Relaxed surfaces of MnInNi2 (Fm-3m)

Miller indices refer to the conventional cell with roughly a = 6.1 Å. A slab's termination, or an adsorbate's site, needn't be the most stable one. Unless it was free, the lattice is the bulk crystal's, which may come from another functional.

A (110) slab (5 In, 5 Mn and 10 Ni atoms, net moment 24.7 μB), relaxed in r2SCAN:
20
Lattice="4.2614 0 0 0 6.0266 0 0 0 22.8629" pbc="T T F"
In 0 3.013 6.866
Mn 0 0 7.183
Ni 2.131 1.62 7.345
Ni 2.131 4.407 7.345
Ni 0 1.562 9.249
Ni 0 4.464 9.249
In 2.131 0 9.311
Mn 2.131 3.013 9.353
Mn 0 0 11.431
Ni 2.131 1.494 11.431
In 0 3.013 11.431
Ni 2.131 4.533 11.431
Mn 2.131 3.013 13.51
In 2.131 0 13.552
Ni 0 1.562 13.614
Ni 0 4.464 13.614
Ni 2.131 1.62 15.518
Ni 2.131 4.407 15.518
Mn 0 0 15.68
In 0 3.013 15.997

A (331) slab (16 In, 16 Mn and 32 Ni atoms, net moment 78.7 μB), relaxed in r2SCAN:
64
Lattice="8.5229 0 0 2.1307 9.2876 0 0 0 25.4008" pbc="T T F"
Mn 2.143 9.099 7.354
In 2.163 6.125 7.522
In 6.398 6.264 7.654
Ni 4.198 7.582 7.836
Ni 8.628 7.567 7.834
Ni 4.287 4.935 8.376
Ni 8.533 4.991 8.363
Mn 6.438 3.457 8.542
Mn 2.107 3.445 8.569
In 6.295 0.547 8.983
In 2.24 0.553 9.004
Ni 8.528 1.902 8.98
Ni 4.274 2.135 9.034
Ni 6.398 8.234 9.526
Ni 2.136 8.263 9.625
Mn 4.264 6.835 10.032
Mn 8.528 6.835 10.04
Ni 2.121 5.428 10.253
Ni 6.409 5.404 10.268
In 8.533 3.898 10.641
In 4.257 3.971 10.708
Ni 6.391 2.396 10.914
Ni 2.139 2.386 10.955
Mn 4.263 0.947 11.263
Mn 8.528 0.954 11.313
Ni 4.25 8.833 11.597
Ni 8.539 8.841 11.577
In 6.4 7.367 12.007
In 2.126 7.334 12.056
Ni 4.278 5.921 12.4
Ni 8.508 5.859 12.383
Mn 2.124 4.406 12.697
Mn 6.399 4.393 12.704
Ni 4.245 2.878 13.001
Ni 8.538 2.94 13.018
In 6.397 1.464 13.345
In 2.123 1.431 13.394
Ni 10.637 9.246 13.824
Ni 6.403 9.253 13.804
Mn 8.518 7.845 14.088
Mn 4.26 7.851 14.138
Ni 6.384 6.412 14.446
Ni 2.132 6.402 14.486
In 4.266 4.827 14.693
In 8.513 4.9 14.76
Ni 2.114 3.395 15.133
Ni 6.401 3.371 15.148
Mn 4.259 1.964 15.369
Mn 8.517 1.964 15.361
Ni 6.387 0.536 15.776
Ni 2.124 0.564 15.875
Ni 4.249 6.664 16.367
Ni 8.517 6.897 16.421
In 6.282 8.246 16.397
In 2.228 8.252 16.418
Mn 6.416 5.354 16.832
Mn 2.085 5.342 16.859
Ni 8.513 3.808 17.037
Ni 4.236 3.864 17.024
Ni 4.324 1.217 17.565
Ni 8.418 1.232 17.566
In 2.125 2.534 17.747
In 6.36 2.674 17.879
Mn 8.51 8.988 18.047

A (221) slab (11 In, 11 Mn and 22 Ni atoms, net moment 53.8 μB), relaxed in r2SCAN:
44
Lattice="4.2614 0 0 0 12.7843 0 0 0 25.3888" pbc="T T F"
In 0 2.629 7.455
Ni 2.131 3.955 7.516
Mn 2.131 9.218 7.839
Ni 2.131 1.465 8.336
In 2.131 6.336 8.413
Ni 0 7.768 8.432
Mn 0 0.002 8.682
Ni 0 4.927 9.094
Ni 2.131 11.438 9.256
In 0 10.027 9.559
Mn 2.131 3.544 9.763
Ni 0 2.135 10.177
Ni 2.131 8.464 10.18
In 2.131 0.73 10.747
Mn 0 7.072 10.716
Ni 2.131 5.726 11.117
Ni 0 12.048 11.22
In 0 4.294 11.654
Mn 2.131 10.625 11.692
Ni 0 9.241 12.135
Ni 2.131 2.885 12.211
Mn 0 1.42 12.694
In 2.131 7.813 12.694
Ni 2.131 12.74 13.177
Ni 0 6.385 13.253
Mn 2.131 5 13.697
In 0 11.331 13.735
Ni 0 3.578 14.169
Ni 2.131 9.9 14.272
In 2.131 2.111 14.642
Mn 0 8.553 14.672
Ni 0 0.706 15.212
Ni 2.131 7.161 15.208
Mn 2.131 12.081 15.626
In 0 5.598 15.829
Ni 2.131 4.187 16.133
Ni 0 10.699 16.295
Mn 0 2.839 16.706
Ni 0 7.857 16.957
In 2.131 9.289 16.975
Ni 2.131 1.376 17.053
Mn 2.131 6.408 17.55
In 0 0.212 17.933
Ni 2.131 11.67 17.873

A (111) slab (3 In, 3 Mn and 6 Ni atoms, net moment 14.3 μB), relaxed in r2SCAN with the first 4 atoms held:
12
Lattice="4.2614 0 0 -2.1307 3.6905 0 0 0 23.9085" pbc="T T F"
Mn 0 2.46 10.649
Ni 2.131 1.23 11.519
In 0 0 12.389
Ni 0 2.46 13.259
Mn 0 0 7.284
Ni 0 2.46 8.165
In 2.131 1.23 8.803
Ni 0 0 9.803
Mn 2.131 1.23 14.058
Ni 0 0 15.029
In 0 2.46 16.004
Ni 2.131 1.23 16.353
